Relaxed surfaces of BaThSc2GePtN (P4/nmm)

Miller indices refer to the conventional cell with roughly a = 4.5 Å, c = 15.6 Å. A slab's termination, or an adsorbate's site, needn't be the most stable one. Unless it was free, the lattice is the bulk crystal's, which may come from another functional.

A (001) slab (2 Ba, 2 Ge, 2 N, 2 Pt, 4 Sc and 2 Th atoms), relaxed in r2SCAN:
14
Lattice="4.5018 0 0 0 4.5018 0 0 0 28.7762" pbc="T T F"
Ba 3.376 3.376 7.907
Ge 1.125 1.125 9.02
Sc 3.376 1.125 10.789
Sc 1.125 3.376 10.789
N 3.376 3.376 10.928
Pt 1.125 1.125 12.711
Th 3.376 3.376 13.302
Th 1.125 1.125 15.474
Pt 3.376 3.376 16.066
N 1.125 1.125 17.848
Sc 3.376 1.125 17.987
Sc 1.125 3.376 17.987
Ge 3.376 3.376 19.756
Ba 1.125 1.125 20.869

A (001) slab with Ba2 beyond the crystal's formula (6 Ba, 4 Ge, 4 N, 4 Pt, 8 Sc and 4 Th atoms), relaxed in r2SCAN:
30
Lattice="4.5018 0 0 0 9.0035 0 0 0 34.0526" pbc="T T F"
Ba 1.125 3.377 8.19
Ba 3.376 0.973 10.533
Ba 3.376 5.78 10.534
Ge 1.125 3.376 11.546
Ge 1.125 7.878 11.752
Sc 1.125 1.149 13.419
Sc 3.376 3.379 13.361
Sc 1.125 5.604 13.421
Sc 3.376 7.876 13.477
N 3.376 1.15 13.563
N 3.376 5.603 13.558
Pt 1.125 7.881 15.344
Pt 1.125 3.374 15.352
Th 3.376 1.148 15.932
Th 3.376 5.605 15.941
Th 1.125 3.354 18.12
Th 1.125 7.9 18.112
Pt 3.376 1.128 18.701
Pt 3.376 5.624 18.709
N 1.125 3.352 20.489
N 1.125 7.902 20.495
Sc 3.376 3.352 20.634
Sc 1.125 5.629 20.576
Sc 3.376 7.901 20.632
Sc 1.125 1.123 20.692
Ge 3.376 5.627 22.3
Ge 3.376 1.126 22.506
Ba 1.125 3.529 23.519
Ba 1.125 7.725 23.519
Ba 3.376 1.125 25.863
